Relaxed crystal structures

Sr3Cu2Be2As4 (P-3m1), relaxed in r2SCAN:
{"group": "P-3m1", "cell": {"a": 4.14, "c": 15.637}, "sites": [["Sr", "1a", 0, 0, 0], ["Sr", "2c", 0, 0, 0.2782], ["Cu", "2d", "1/3", "2/3", 0.1397], ["Be", "2d", "1/3", "2/3", 0.5533], ["As", "2d", "1/3", "2/3", 0.4067], ["As", "2d", "1/3", "2/3", 0.8609]]}

K7SrCuSb (P3m1), relaxed in r2SCAN:
{"group": "P3m1", "cell": {"a": 4.6, "c": 32.385}, "sites": [["Cu", "1b", "1/3", "2/3", 0], ["Sb", "1c", "2/3", "1/3", -0.0025], ["Sr", "1a", 0, 0, 0.0596], ["K", "1b", "1/3", "2/3", 0.1813], ["K", "1c", "2/3", "1/3", 0.3054], ["K", "1a", 0, 0, 0.4275], ["K", "1b", "1/3", "2/3", 0.5495], ["K", "1c", "2/3", "1/3", 0.672], ["K", "1b", "1/3", "2/3", 0.7944], ["K", "1a", 0, 0, 0.9244]]}

SrCuGa (P63/mmc), relaxed in r2SCAN:
{"group": "P6_3/mmc", "cell": {"a": 4.295, "c": 8.991}, "sites": [["Sr", "2a", 0, 0, 0], ["Cu", "2c", "1/3", "2/3", 0.25], ["Ga", "2d", "1/3", "2/3", 0.75]]}

SrCu2Ge (R-3m), relaxed in PBEsol:
{"group": "R-3m", "cell": {"a": 4.187, "c": 15.699}, "sites": [["Sr", "3a", 0, 0, 0], ["Ge", "3b", 0, 0, 0.5], ["Cu", "6c", 0, 0, 0.1917]]}

SrCu2Zn (R-3m), relaxed in PBEsol:
{"group": "R-3m", "cell": {"a": 4.223, "c": 15.58}, "sites": [["Sr", "3a", 0, 0, 0], ["Zn", "3b", 0, 0, 0.5], ["Cu", "6c", 0, 0, 0.1896]]}

SrNiCuGe (R3m), relaxed in PBEsol:
{"group": "R3m", "cell": {"a": 4.124, "c": 15.694}, "sites": [["Sr", "3a", 0, 0, 0], ["Ge", "3a", 0, 0, 0.4887], ["Cu", "3a", 0, 0, 0.1907], ["Ni", "3a", 0, 0, 0.812]]}

SrNiCuSi (R3m), relaxed in r2SCAN:
{"group": "R3m", "cell": {"a": 4.059, "c": 15.88}, "sites": [["Sr", "3a", 0, 0, 0], ["Si", "3a", 0, 0, 0.4909], ["Cu", "3a", 0, 0, 0.1889], ["Ni", "3a", 0, 0, 0.8117]]}

SrCu2Si (P63/mmc), relaxed in r2SCAN:
{"group": "P6_3/mmc", "cell": {"a": 4.125, "c": 10.597}, "sites": [["Sr", "2c", "1/3", "2/3", 0.25], ["Si", "2a", 0, 0, 0], ["Cu", "4f", "1/3", "2/3", 0.5353]]}

SrNiCuSi (R3m), relaxed in PBEsol:
{"group": "R3m", "cell": {"a": 4.038, "c": 15.727}, "sites": [["Sr", "3a", 0, 0, 0], ["Si", "3a", 0, 0, 0.4908], ["Cu", "3a", 0, 0, 0.19], ["Ni", "3a", 0, 0, 0.8111]]}
